Relaxed structures: amorphous Sb48In12Te40

A learned potential made each cell by melting and quenching, and DFT then relaxed it at 0 K.

A cell of the glass, with its volume free (12 In, 48 Sb and 40 Te atoms), relaxed in r2SCAN+rVV10:
100
Lattice="15.0411 0 0 0 15.0411 0 0 0 15.0411" pbc="T T T"
Sb 2.607 11.157 0.144
Te 6.973 1.769 0.576
Sb 7.769 4.498 0.637
Te 14.185 5.149 0.946
Te 1.587 8.635 1.019
Te 6.022 9.327 1.091
In 11.334 12.87 1.164
Sb 0.702 13.096 1.397
Sb 5.504 13.746 1.439
Te 2.054 1.876 1.647
In 1.915 4.748 1.659
Te 5.281 5.384 1.702
Te 13.657 11.271 1.782
Sb 10.991 2.172 1.853
In 8.597 9.837 2.045
Sb 4.412 11.261 2.392
Te 12.707 0.083 2.602
Te 8.969 12.51 3.033
Sb 12.333 4.473 3.073
Te 10.323 7.836 3.09
Sb 3.85 0.015 3.522
Sb 5.845 2.531 3.726
Sb 8.026 4.434 3.705
In 0.723 9.796 3.823
Te 1.907 12.843 4.018
Sb 14.562 3.025 4.232
Te 14.138 7.202 4.219
Sb 2.874 5.57 4.344
Sb 6.547 8.115 4.588
Sb 3.66 8.315 4.699
Te 10.132 2.862 4.937
Sb 7.521 0.701 5.299
Te 5.631 13.563 5.34
In 11.768 14.95 5.274
Sb 9.821 11.371 5.516
Te 13.282 12.398 5.595
Te 10.205 7.376 5.824
Sb 0.425 5.318 5.883
Sb 4.642 3.946 6.002
Te 2.569 1.531 6.345
Sb 6.893 5.75 6.281
Sb 0.407 14.371 6.259
Te 13.335 1.981 6.539
Sb 7.183 10.457 6.494
In 12.873 8.092 6.733
Sb 9.737 13.883 6.965
Te 0.203 9.785 7.193
Sb 3.92 9.196 7.48
Sb 9.226 3.83 7.669
Te 2.266 12.545 7.686
Sb 6.784 1.951 7.845
Sb 4.438 14.811 7.962
In 12.194 12.939 8.217
Te 12.942 5.736 8.397
Sb 1.696 7.615 8.434
Sb 8.571 8.773 8.393
Sb 5.939 7.437 8.575
Sb 1.44 2.568 8.878
Te 3.125 4.803 9.03
Te 11.53 10.28 8.982
In 6.32 12.532 9.044
Sb 14.294 14.675 9.071
Te 10.669 1.896 9.293
Sb 8.236 0.079 9.519
Te 8.572 5.47 10.124
Sb 14.735 10.303 10.154
Sb 1.237 12.999 10.282
In 13.787 7.524 10.426
Te 3.12 0.667 10.484
In 5.222 2.984 10.519
Te 4.211 11.029 10.47
Te 8.112 10.49 10.67
Sb 11.221 4.474 10.933
Sb 2.125 8.856 11.102
Sb 4.865 7.124 11.193
Te 14.385 3.369 11.305
Sb 13.144 0.724 11.496
Te 10.852 13.523 11.641
Sb 11.092 10.623 11.893
Te 11.341 7.421 11.99
Te 7.434 1.21 12.126
Sb 6.051 13.787 12.276
Sb 6.839 5.261 12.418
Te 0.616 6.663 12.444
Sb 6.076 9.457 12.406
Te 13.904 11.036 12.884
Te 3.297 3.682 12.952
Te 0.119 14.856 13.321
Te 10.425 3.887 13.632
Te 7.919 7.449 13.794
Sb 14.984 2.649 14.094
Te 7.743 12.342 14.145
Sb 3.861 14.099 14.14
Sb 9.774 14.34 14.127
Sb 12.141 1.763 14.268
In 14.399 8.561 14.264
Sb 3.457 6.039 14.592
In 4.22 1.807 14.811
Sb 11.809 7.474 14.826
Te 10.517 10.036 14.941

A cell of the glass, with its volume free (12 In, 48 Sb and 40 Te atoms), relaxed in r2SCAN+rVV10:
100
Lattice="15.1365 0 0 0 15.1365 0 0 0 15.1365" pbc="T T T"
In 10.709 5.081 0.252
Sb 9.782 2.096 0.494
Sb 14.71 14.03 0.572
Te 12.027 7.803 0.66
Te 10.247 13.006 0.692
Sb 0.83 1.462 0.91
Sb 14.513 6.417 0.897
In 2.174 12.803 0.931
Te 2.267 4.643 1.019
Sb 5.727 6.812 1.18
Te 5.409 10.06 1.573
Sb 4.408 2.87 1.78
Te 12.927 3.928 1.969
Te 14.63 10.928 2.309
Sb 7.689 11.774 2.445
Te 6.897 15.006 2.439
Te 8.881 5.98 2.468
Sb 1.662 9.171 2.541
Sb 9.754 0.018 2.568
Sb 7.795 3.333 2.793
Te 10.183 10.426 3.216
Te 1.918 1.388 3.567
Sb 0.135 7.032 3.66
Sb 13.007 8.807 3.788
Te 2.899 12.968 3.758
In 11.142 4.907 3.887
In 4.031 10.327 4.131
Sb 5.381 4.314 4.173
Te 13.023 14.304 4.186
Sb 1.872 3.988 4.725
In 0.099 12.606 4.835
Te 9.717 2.649 4.89
Te 6.709 11.008 5.059
Sb 9.115 8.733 5.299
In 5.764 14.102 5.275
Te 3.67 7.788 5.471
Sb 14.24 4.325 5.572
Te 11.53 6.953 5.774
Sb 11.528 12.335 5.777
Sb 5.045 2.034 5.971
Te 8.909 14.062 6.061
Te 13.745 10.193 6.165
Sb 13.594 1.759 6.813
In 9.028 5.004 6.785
Sb 1.119 0.617 6.917
Sb 2.659 3.042 7.33
Sb 6.663 7.337 7.322
Sb 1.796 8.878 7.309
Te 3.08 11.473 7.44
Te 0.413 5.834 7.569
Te 10.006 10.085 7.667
In 7.767 11.921 7.781
Sb 0.406 12.366 7.791
Te 6.799 3.09 7.973
Te 12.48 13.691 8.225
In 10.065 0.266 8.328
Sb 4.521 5.851 8.647
Sb 5.791 9.883 8.619
Sb 10.236 3.072 8.888
Sb 3.953 14.333 9.149
Te 13.007 2.752 9.48
Sb 1.12 14.574 9.52
Sb 8.268 6.63 9.709
Te 11.887 7.477 9.702
Te 2.957 7.952 9.734
Sb 13.7 9.75 9.793
In 13.924 5.485 9.865
Te 8.202 13.893 10.045
In 6.902 1.324 10.213
Sb 11.52 11.661 10.233
Sb 7.676 9.299 10.678
Sb 4.663 12.084 10.894
Te 4.287 1.219 11.095
Sb 5.986 5.535 11.163
Te 2.093 11.244 11.7
Te 8.69 2.563 11.935
Te 0.701 5.795 11.968
Sb 13.194 13.2 12.008
Sb 11.148 0.131 12.117
Te 0.383 1.844 12.061
Sb 5.483 8.229 12.27
Te 14.281 9.441 12.582
In 3.097 3.62 12.743
Te 11.989 4.481 12.756
Sb 11.673 7.654 12.783
Te 10.317 10.3 12.864
Te 8.985 6.31 13.232
Sb 1.049 14.402 13.193
Sb 9.015 13.693 13.334
Te 5.363 13.059 13.462
Sb 14.555 3.973 13.768
Sb 7.601 0.992 14.11
Sb 12.661 11.332 14.126
Sb 3.504 10.889 14.284
Te 12.204 1.107 14.538
Sb 3.527 6.604 14.476
Sb 7.378 8.305 14.456
Te 3.222 0.32 14.867
Sb 1.438 8.537 14.919
Te 6.203 4.192 15.105

A cell of the glass, with its volume free (12 In, 48 Sb and 40 Te atoms), relaxed in r2SCAN+rVV10:
100
Lattice="15.0124 0 0 0 15.0124 0 0 0 15.0124" pbc="T T T"
Te 4.663 11.731 -0.001
Sb 8.683 14.932 0.024
Sb 2.971 2.141 0.15
Sb 5.774 5.042 0.202
Te 12.074 13.681 0.234
Sb 9.375 2.673 0.778
Te 1.003 11.914 0.822
Te 14.57 1.294 1.613
Te 3.289 5.092 1.57
Sb 13.768 8.265 1.75
Sb 10.194 9.973 1.784
Te 10.12 5.856 2.282
In 6.045 12.19 2.396
Sb 3.212 8.101 2.567
Sb 11.782 12.272 2.718
Te 8.066 14.248 2.705
Te 4.215 14.633 2.733
Sb 6.013 7.289 2.837
Sb 14.391 10.903 2.893
Te 6.795 3.059 2.997
Te 0.047 5.828 3.095
Sb 11.501 8.032 3.519
Sb 12.76 3.475 3.634
Te 3.68 10.774 3.632
Te 10.613 1.486 3.669
Te 8.274 10.812 3.807
Sb 1.666 1.959 3.896
Sb 1.765 14.107 4.169
Sb 4.881 5.124 4.414
Sb 5.894 0.91 4.689
Sb 13.375 14.524 4.951
In 8.872 3.433 5.098
Sb 7.225 8.542 5.144
In 0.537 9.216 5.352
Sb 14.421 2.137 5.669
Te 11.294 4.919 5.668
Sb 0.9 5.204 5.682
Te 12.566 10.629 5.688
Sb 3.099 7.104 5.893
Te 3.725 2.172 6.107
Sb 4.76 9.927 6.144
Sb 10.741 0.147 6.234
Te 5.772 12.718 6.245
Te 6.909 5.518 6.508
Sb 2.994 14.092 6.849
Te 8.039 1.718 7.292
Sb 14.017 6.683 7.334
Sb 11.058 8.813 7.276
Sb 13.961 12.89 7.292
Te 1.915 11.362 7.371
Te 9.047 10.81 7.717
Sb 11.901 2.316 7.974
Sb 5.509 4.07 8.51
Te 0.584 0.13 8.598
Sb 3.197 6.301 8.704
Te 1.649 3.853 8.825
Te 11.502 13.394 8.752
Te 10.163 5.726 8.932
Sb 0.94 8.147 8.926
In 6.183 11.902 8.963
Sb 7.477 7.813 9.175
Sb 9.489 2.935 9.512
Sb 13.979 4.67 9.461
Te 5.056 9.321 9.471
Sb 4.722 0.781 9.718
Te 12.405 9.405 9.697
In 1.355 12.695 9.896
Sb 12.738 0.511 10.155
Te 8.05 13.53 10.347
In 9.995 11.204 10.424
Sb 6.677 5.463 10.676
Te 4.076 13.152 10.661
In 10.812 7.452 11.135
Sb 14.683 6.939 11.214
Sb 2.42 1.881 11.26
In 4.127 6.589 11.623
Te 8.439 8.98 11.633
Te 14.191 12.548 11.722
Sb 6.434 1.751 11.916
Te 10.459 0.269 12.143
Te 11.121 4.018 12.232
Te 2.427 9.645 12.33
Te 14.428 1.983 12.526
Sb 6.527 12.33 12.719
Te 1.612 5.772 12.881
In 11.012 12.251 12.897
Sb 4.333 3.511 12.968
In 0.077 10.521 13.505
Te 2.602 14.839 13.453
Sb 8.544 4.373 13.617
Sb 12.057 6.694 13.561
Te 5.824 7.545 13.87
Sb 5.977 14.883 14.008
Sb 11.768 1.965 14.107
Te 12.474 9.613 14.236
In 14.842 14.37 14.289
Te 8.651 11.565 14.425
Sb 0.394 3.406 14.831
Sb 9.418 6.958 14.801
In 3.623 9.073 14.877

A cell of the glass, with its volume free (12 In, 48 Sb and 40 Te atoms), relaxed in r2SCAN+rVV10:
100
Lattice="15.0346 0 0 0 15.0346 0 0 0 15.0346" pbc="T T T"
Sb 1.671 6.942 0.031
Te 1.748 10.969 0.341
Sb 5.477 11.049 0.265
Sb 6.771 1.35 0.605
Sb 8.603 8.165 0.565
In 0.807 0.436 0.676
Sb 12.045 5.464 0.77
Sb 13.815 11.953 1.048
Te 11.017 12.887 1.145
Te 1.523 3.19 1.16
In 4.483 7.05 1.335
Te 13.02 1.624 1.444
Sb 8.05 10.755 1.628
Sb 7.228 3.858 1.949
Te 14.784 7.415 2.043
Sb 10.947 8.473 2.235
Sb 10.187 0.397 2.372
Sb 14.098 4.109 2.4
Te 7.476 14.547 2.581
Te 4.257 9.952 2.664
Te 9.959 3.76 2.861
Sb 6.901 6.942 3.171
Te 0.272 14.667 3.357
Sb 1.993 12.42 3.49
In 10.546 11.239 3.637
Te 3.002 5.798 3.689
Sb 3.204 1.322 4.049
Sb 6.755 9.674 4.002
Sb 9.691 6.534 4.104
Sb 1.64 8.3 4.058
Sb 4.506 13.739 4.054
Te 13.859 9.919 4.29
Sb 5.591 3.116 4.42
Sb 12.806 12.472 5.142
Te 8.586 12.798 5.146
Sb 10.627 14.736 5.173
In 5.367 5.963 5.503
Te 13.605 1.919 5.822
Te 12.425 5.662 5.79
Te 9.894 9.14 5.892
Sb 9.47 2.239 6.053
Te 1.718 11.673 6.207
Te 6.805 1.404 6.283
Sb 12.682 8.453 6.574
Sb 0.96 4.843 6.706
Te 0.808 7.625 6.69
Sb 0.184 14.714 6.7
Te 4.639 8.568 6.833
Sb 2.823 0.956 6.915
Te 8.133 5.582 6.898
Sb 3.976 13.276 6.911
Sb 6.431 10.749 7.541
Te 3.648 4.732 7.819
Te 12.404 11.936 7.932
In 10.796 5.413 8.151
Sb 12.828 2.156 8.524
Sb 8.739 9.196 8.513
Te 7.807 13.717 8.505
Sb 10.088 1.19 8.687
Sb 7.111 4.103 9.075
Sb 14.454 4.859 9.306
In 3.919 7.227 9.329
In 9.806 11.768 9.3
Te 1.848 10.996 9.525
Sb 13.95 14.678 9.47
Te 11.632 7.81 9.582
Sb 14.385 9.293 9.64
Sb 1.496 2.846 9.734
Sb 9.75 3.651 10.191
Te 6.047 10.568 10.411
Te 3.644 14.331 10.545
Te 0.953 7.033 10.553
Te 6.562 6.471 10.652
In 6.307 13.463 10.824
Sb 3.55 9.466 11.267
Te 0.161 1.219 11.577
Sb 0.484 12.751 11.713
Te 6.724 2.013 11.765
Sb 13.224 10.969 11.796
Te 10.918 0.189 11.919
Te 2.949 3.94 11.94
Sb 10.188 6.663 12.085
Sb 10.369 12.422 12.13
Sb 13.34 3.864 12.316
In 4.031 1.318 12.462
In 6.526 4.687 12.868
Te 9.457 9.24 13.068
Sb 12.811 6.597 13.217
Sb 3.037 12.325 13.151
Te 7.622 13.082 13.289
Sb 0.795 9.131 13.454
In 8.77 0.826 13.673
In 0.703 4.513 13.759
Te 5.386 8.564 13.994
Te 14.089 13.925 14.038
Te 8.951 5.034 14.222
Sb 13.069 9.596 14.345
Sb 11.464 2.954 14.45
Te 3.523 14.711 14.807
Te 4.674 4.492 14.944

A cell of the glass, with its volume free (12 In, 48 Sb and 40 Te atoms), relaxed in r2SCAN+rVV10:
100
Lattice="14.9303 0 0 0 14.9303 0 0 0 14.9303" pbc="T T T"
Sb 2.742 3.21 0.06
Te 1.098 10.669 0.063
Sb 9.049 11.798 0.247
Te 5.467 3.155 0.731
Te 4.178 13.928 0.851
Sb 9.046 3.541 1.065
Sb 11.754 11.261 1.193
In 11.402 7.127 1.419
Te 12.219 0.998 1.489
Te 1.558 1.276 1.729
Sb 2.965 7.792 1.821
Sb 4.451 11.302 1.849
Te 0.193 12.668 1.839
In 14.179 3.048 1.874
Te 14.353 7.23 2.145
Te 5.865 7.612 2.054
Sb 2.627 5 2.455
In 5.426 0.947 2.706
Te 7.063 12.04 2.791
Te 10.914 4.651 2.855
Te 8.28 0.644 2.993
Te 10.388 9.239 3.056
Sb 6.91 4.877 3.522
Sb 11.426 13.163 3.658
Sb 0.147 4.907 3.897
Sb 13.867 9.68 4.03
In 7.544 9.363 4.138
Te 1.565 10.602 4.203
Sb 13.734 14.923 4.329
Sb 4.751 12.584 4.458
Sb 4.301 4.748 4.786
Sb 11.489 1.789 4.867
In 2.335 7.736 5.142
Te 8.254 6.732 5.24
Sb 4.421 1.936 5.315
Te 1.387 2.339 5.356
In 8.861 13.897 5.351
Sb 5.027 9.984 5.639
Te 7.527 2.856 5.696
Te 12.373 11.551 5.753
Te 14.154 7.992 6.328
Te 12.745 3.812 6.356
Te 9.031 10.981 6.37
Sb 5.679 6.753 6.814
Te 1.993 13.578 6.754
Te 6.172 14.092 6.84
Sb 13.932 13.862 7.035
Te 10.801 0.223 7.324
Sb 2.397 10.783 7.323
Sb 11.248 7.233 7.382
Sb 1.206 3.848 7.935
Sb 6.493 11.176 7.891
Sb 6.722 4.256 8.068
Te 2.883 7.054 8.177
In 10.886 3.069 8.39
Sb 3.867 2.655 8.529
In 14.872 9.807 8.585
Sb 0.01 1.305 8.67
Te 7.129 8.395 8.733
Te 9.284 5.399 8.848
Sb 10.193 9.653 8.798
Sb 2.525 0.041 9.411
Sb 6.211 0.361 9.441
Te 12.452 11.186 9.442
Te 12.883 6.574 9.619
Te 3.928 11.244 9.707
Sb 8.755 1.447 10.056
In 4.508 8.379 10.105
Sb 8.191 12.093 10.671
Te 0.591 12.707 10.794
Te 12.112 3.141 10.919
Te 1.502 4.882 10.993
Sb 13.506 0.654 11.059
Te 5.85 5.896 11.137
Sb 0.274 8.276 11.05
Sb 10.204 14.092 11.147
Sb 4.064 3.665 11.329
Sb 10.967 7.808 11.503
Sb 5.823 13.383 11.651
In 0.34 2.555 12.291
Te 7.526 2.603 12.328
Te 2.767 9.013 12.425
Te 2.83 0.957 12.5
Te 9.888 5.379 12.499
In 14.108 10.62 12.52
Sb 6.665 9.173 12.551
Sb 9.353 10.313 12.716
Sb 2.039 13.115 13.239
Te 12.551 12.798 13.576
Sb 6.628 0.314 13.748
Sb 12.32 8.586 13.931
Te 5.518 11.289 13.931
Sb 9.382 14.473 13.916
Sb 2.724 6.669 14.003
Sb 6.026 6.711 14.038
In 14.698 6.892 14.061
Sb 10.946 2.163 14.165
Te 13.646 4.132 14.215
Sb 14.755 14.495 14.577
Sb 8.817 6.254 14.888

A cell of the glass, with its volume free (12 In, 48 Sb and 40 Te atoms), relaxed in r2SCAN+rVV10:
100
Lattice="15.0662 0 0 0 15.0662 0 0 0 15.0662" pbc="T T T"
Sb 14.726 1.432 0.034
Sb 8.285 1.938 0.153
Te 0.225 8.207 0.428
Sb 3.074 11.668 0.537
Sb 5.55 1.222 0.728
Sb 14.278 13.043 0.7
Sb 10.126 5.693 1.214
Sb 6.305 9.321 1.151
Sb 3.557 7.443 1.29
Sb 8.136 11.586 1.571
Te 11.767 1.082 1.733
Sb 3.107 14.343 1.716
Sb 5.405 5.407 2.024
Sb 11.729 13.332 1.986
Sb 0.729 11.076 2.228
Sb 8.387 3.634 2.467
Sb 1.091 5.292 2.742
Te 13.304 5.9 2.699
Sb 0.596 13.928 3.035
Sb 7.594 7.745 3.221
Te 5.127 11.041 3.165
Te 8.4 14.572 3.215
Te 11.085 9.383 3.419
Te 0.513 2.511 3.456
Te 3.728 3.491 3.51
Sb 6.05 1.648 3.572
Sb 3.277 8.866 3.841
Sb 10.042 1.769 3.944
Sb 12.978 3.343 4.149
In 11.966 11.931 4.528
Sb 8.585 10.085 4.598
Sb 4.546 14.629 5.016
Te 5.459 7.52 5.057
In 12.132 7.054 5.168
Te 9.778 5.426 5.33
Te 1.425 6.554 5.316
Te 12.95 0.215 5.454
Te 14.431 11.084 5.545
Sb 7.255 13.788 5.838
In 3.082 4.445 6.163
Te 3.004 11.736 6.249
Sb 0.106 13.699 6.407
Te 13.7 4.576 6.603
Te 10.405 12.598 6.745
Sb 8.26 1.278 6.785
Sb 5.793 10.367 6.877
Te 1.535 2.198 7.19
Te 8.415 8.737 7.209
Sb 1.806 9.406 7.465
Sb 4.019 0.735 7.621
Sb 10.943 4.27 7.612
Sb 13.012 8.34 7.572
Te 5.446 4.715 7.664
In 10.829 10.131 8.022
Sb 12.521 1.081 8.127
Te 4.371 8.576 8.536
Sb 9.895 0.104 8.847
In 6.497 2.218 8.836
Te 6.081 12.663 8.779
Sb 3.235 13.259 8.832
Sb 13.659 13.626 8.929
Te 11.308 6.609 9.1
Te 1.518 6.003 9.277
Te 8.437 4.33 9.746
Te 0.625 10.545 9.746
In 1.032 2.968 9.968
In 4.097 5.139 10.141
Te 0.627 14.908 10.479
Te 13.344 3.34 10.809
Sb 7.511 8.098 10.828
Te 10.782 10.395 10.891
Sb 9.566 2.049 10.998
Sb 4.614 10.834 11.103
Sb 8.598 12.192 11.091
In 1.191 8.095 11.239
Te 6.977 0.925 11.419
Te 3.435 2.702 11.37
In 13.478 11.869 11.813
Te 13.433 7.611 11.89
Te 11.682 14.339 11.92
Te 4.17 13.528 12.006
Te 5.289 6.818 12.072
In 13.824 0.994 12.414
Te 9.514 6.967 12.605
Sb 7.019 10.336 12.646
In 13.333 5.049 13.128
Te 2.795 9.716 13.092
Sb 1.718 12.582 13.212
Sb 7.06 3.882 13.424
Sb 9.066 13.835 13.516
In 2.353 6.373 13.679
Sb 13.22 9.427 14.052
Te 2.19 0.446 14.307
Te 11.049 3.909 14.278
Te 0.419 4.173 14.698
Sb 4.521 3.833 14.827
Sb 7.704 6.341 14.775
Sb 10.501 8.573 14.807
Te 6.506 12.996 14.794
Sb 10.432 11.675 14.923
